Relaxed point defects in Mg2NaGaTe4 (Pmn21)

Each is one defect in a periodic cell, named by the atoms that it adds and removes. Nearby atoms may have rearranged, and its site needn't be the most stable one. Unless it was free, the lattice is the bulk crystal's, which may come from another functional.

Na in place of one Te atom (Ga6Mg12Na7Te23, charge -3), relaxed in r2SCAN+rVV10:
48
Lattice="0 7.6858 -7.3979 9.4956 0 -7.3979 -9.4956 -7.6858 -7.3979" pbc="T T T"
Te 2.448 2.114 -19.614
Te 0.05 -1.131 -19.15
Ga 0.014 1.898 -18.15
Na -0.022 -1.416 -16.284
Te 0.03 -5.738 -16.027
Te -2.754 -2.528 -15.876
Te 6.887 5.309 -15.577
Te -4.545 1.18 -15.497
Te 4.726 1.137 -15.259
Mg -2.632 -5.185 -15.142
Te 0.029 1.19 -14.98
Ga -4.725 -1.305 -14.648
Mg 2.356 2.519 -14.385
Mg -2.31 2.553 -14.397
Na 0.18 -1.154 -13.078
Te -2.249 -5.515 -12.507
Te 4.66 6.356 -12.17
Te 4.399 -1.776 -12.083
Te -4.386 -1.725 -12.099
Te 7.277 2.599 -12.032
Te -2.173 2.714 -11.676
Te 2.188 2.801 -11.672
Na 4.66 1.156 -11.614
Mg -7.012 -2.449 -11.291
Mg 7.115 5.283 -11.292
Ga 0.039 1.03 -11.171
Na -4.704 -6.17 -11.081
Mg -1.54 -3.214 -11.059
Mg 1.656 -3.202 -10.992
Na -4.568 1.093 -10.945
Mg 2.323 5.403 -10.948
Te 4.542 1.097 -8.474
Te -6.792 -2.544 -8.417
Te -0.052 1.519 -8.359
Te 2.544 -2.701 -8.318
Te -2.524 -2.646 -8.322
Te 2.485 5.404 -8.137
Mg 2.319 2.629 -7.582
Mg -6.917 -5.151 -7.476
Ga 4.608 -1.324 -7.407
Mg -2.377 2.588 -7.429
Ga -4.671 -1.477 -7.267
Na 0.018 -1.294 -7.338
Na -0.108 6.905 -7.319
Te 2.22 2.58 -4.767
Te -0.114 -1.043 -4.29
Ga 0.024 1.541 -3.8
Mg -2.573 -2.372 -3.587
